Relaxed structures: V7Pt

In V7Pt, one Pt atom in 4 was replaced by Al or Ni. All runs used one cell of 32 atoms, in which the atoms and the lattice relaxed.

V7Pt (Im-3m), relaxed in PBEsol:
{"group": "Im-3m", "cell": {"a": 5.936}, "sites": [["Pt", "2a", 0, 0, 0], ["V", "6b", 0, 0, 0.5], ["V", "8c", 0.25, 0.25, 0.25]]}

V7Pt (Im-3m), relaxed in HSE06:
{"group": "Im-3m", "cell": {"a": 5.943}, "sites": [["Pt", "2a", 0, 0, 0], ["V", "6b", 0, 0, 0.5], ["V", "8c", 0.25, 0.25, 0.25]]}

V7Pt (Im-3m), relaxed in HSE12s:
{"group": "Im-3m", "cell": {"a": 5.932}, "sites": [["Pt", "2a", 0, 0, 0], ["V", "6b", 0, 0, 0.5], ["V", "8c", 0.25, 0.25, 0.25]]}

Al substituting for Pt in V7Pt (Im-3m), 1 in 4, relaxed in r2SCAN:
{"group": "Fm-3m", "cell": {"a": 11.958}, "sites": [["Al", "4a", 0, 0, 0], ["Pt", "4b", 0, 0, 0.5], ["Pt", "8c", 0.25, 0.25, 0.25], ["V", "24d", 0, 0.25, 0.25], ["V", "24e", 0, 0, 0.2472], ["V", "32f", 0.1246, 0.1246, 0.1246], ["V", "32f", 0.1252, 0.1252, 0.3748]]}

Al substituting for Pt in V7Pt (Im-3m), 1 in 4, relaxed in PBEsol:
{"group": "Fm-3m", "cell": {"a": 11.877}, "sites": [["Al", "4a", 0, 0, 0], ["Pt", "4b", 0, 0, 0.5], ["Pt", "8c", 0.25, 0.25, 0.25], ["V", "24d", 0, 0.25, 0.25], ["V", "24e", 0, 0, 0.2476], ["V", "32f", 0.1247, 0.1247, 0.1247], ["V", "32f", 0.125, 0.125, 0.375]]}

Al substituting for Pt in V7Pt (Im-3m), 1 in 4, relaxed in HSE06:
{"group": "Fm-3m", "cell": {"a": 11.893}, "sites": [["Al", "4a", 0, 0, 0], ["Pt", "4b", 0, 0, 0.5], ["Pt", "8c", 0.25, 0.25, 0.25], ["V", "24d", 0, 0.25, 0.25], ["V", "24e", 0, 0, 0.246], ["V", "32f", 0.1241, 0.1241, 0.1241], ["V", "32f", 0.1257, 0.1257, 0.3743]]}

Al substituting for Pt in V7Pt (Im-3m), 1 in 4, relaxed in HSE12s:
{"group": "Fm-3m", "cell": {"a": 11.87}, "sites": [["Al", "4a", 0, 0, 0], ["Pt", "4b", 0, 0, 0.5], ["Pt", "8c", 0.25, 0.25, 0.25], ["V", "24d", 0, 0.25, 0.25], ["V", "24e", 0, 0, 0.2448], ["V", "32f", 0.1239, 0.1239, 0.1239], ["V", "32f", 0.1261, 0.1261, 0.3739]]}

Ni substituting for Pt in V7Pt (Im-3m), 1 in 4, relaxed in r2SCAN:
{"group": "Fm-3m", "cell": {"a": 11.911}, "sites": [["Ni", "4a", 0, 0, 0], ["Pt", "4b", 0, 0, 0.5], ["Pt", "8c", 0.25, 0.25, 0.25], ["V", "24d", 0, 0.25, 0.25], ["V", "24e", 0, 0, 0.2487], ["V", "32f", 0.1228, 0.1228, 0.1228], ["V", "32f", 0.1255, 0.1255, 0.3745]]}

Ni substituting for Pt in V7Pt (Im-3m), 1 in 4, relaxed in PBEsol:
{"group": "Fm-3m", "cell": {"a": 11.83}, "sites": [["Ni", "4a", 0, 0, 0], ["Pt", "4b", 0, 0, 0.5], ["Pt", "8c", 0.25, 0.25, 0.25], ["V", "24d", 0, 0.25, 0.25], ["V", "24e", 0, 0, 0.2488], ["V", "32f", 0.1228, 0.1228, 0.1228], ["V", "32f", 0.1254, 0.1254, 0.3746]]}

Ni substituting for Pt in V7Pt (Im-3m), 1 in 4, relaxed in HSE06:
{"group": "Fm-3m", "cell": {"a": 11.845}, "sites": [["Ni", "4a", 0, 0, 0], ["Pt", "4b", 0, 0, 0.5], ["Pt", "8c", 0.25, 0.25, 0.25], ["V", "24d", 0, 0.25, 0.25], ["V", "24e", 0, 0, 0.2485], ["V", "32f", 0.1232, 0.1232, 0.1232], ["V", "32f", 0.1256, 0.1256, 0.3744]]}

Ni substituting for Pt in V7Pt (Im-3m), 1 in 4, relaxed in HSE12s:
{"group": "Fm-3m", "cell": {"a": 11.821}, "sites": [["Ni", "4a", 0, 0, 0], ["Pt", "4b", 0, 0, 0.5], ["Pt", "8c", 0.25, 0.25, 0.25], ["V", "24d", 0, 0.25, 0.25], ["V", "24e", 0, 0, 0.2483], ["V", "32f", 0.1231, 0.1231, 0.1231], ["V", "32f", 0.1257, 0.1257, 0.3743]]}
